Relaxed surfaces of MgAl2O6Ag3Au6 (Cm)

Miller indices refer to the conventional cell with roughly a = 5.1 Å, b = 8.8 Å, c = 11.0 Å, beta = 98.9°. A slab's termination, or an adsorbate's site, needn't be the most stable one. Unless it was free, the lattice is the bulk crystal's, which may come from another functional.

A (001) slab with CO added as an adsorbate (3 Ag, 2 Al, 6 Au, 1 C, 1 Mg and 7 O atoms), relaxed in RPBE with the first 9 atoms held:
20
Lattice="5.2196 0 0 -2.6098 4.525 0 0 0 22.9809" pbc="T T F"
Au 3.483 0 5.949
Au 0.855 1.51 5.949
Au 3.465 3.015 5.949
Ag 1.727 0 8.294
Au 4.34 1.508 8.275
Au 1.73 3.017 8.275
O 4.293 1.598 10.389
O 1.683 2.927 10.389
O 1.894 0 10.453
Mg 0.041 0 11.379
Al 2.592 1.523 11.375
Al -0.018 3.002 11.374
O 0.934 1.641 12.339
O 3.543 2.885 12.339
O 3.376 0 12.506
Au 3.319 0 14.505
Ag 0.677 1.483 14.496
Ag 3.287 3.041 14.496
C 3.267 0 16.416
O 3.249 0 17.571

A (001) slab (3 Ag, 2 Al, 6 Au, 1 Mg and 6 O atoms), relaxed in RPBE with the first 9 atoms held:
18
Lattice="5.2196 0 0 -2.6098 4.525 0 0 0 22.9809" pbc="T T F"
Au 3.483 0 5.949
Au 0.855 1.51 5.949
Au 3.465 3.015 5.949
Ag 1.727 0 8.294
Au 4.34 1.508 8.275
Au 1.73 3.017 8.275
O 4.293 1.598 10.389
O 1.683 2.927 10.389
O 1.894 0 10.453
Mg 0.036 0 11.404
Al 2.6 1.516 11.399
Al -0.01 3.009 11.399
O 3.374 0 12.396
O 0.937 1.638 12.366
O 3.547 2.887 12.366
Au 3.508 0 14.522
Ag 0.865 1.505 14.554
Ag 3.475 3.02 14.554
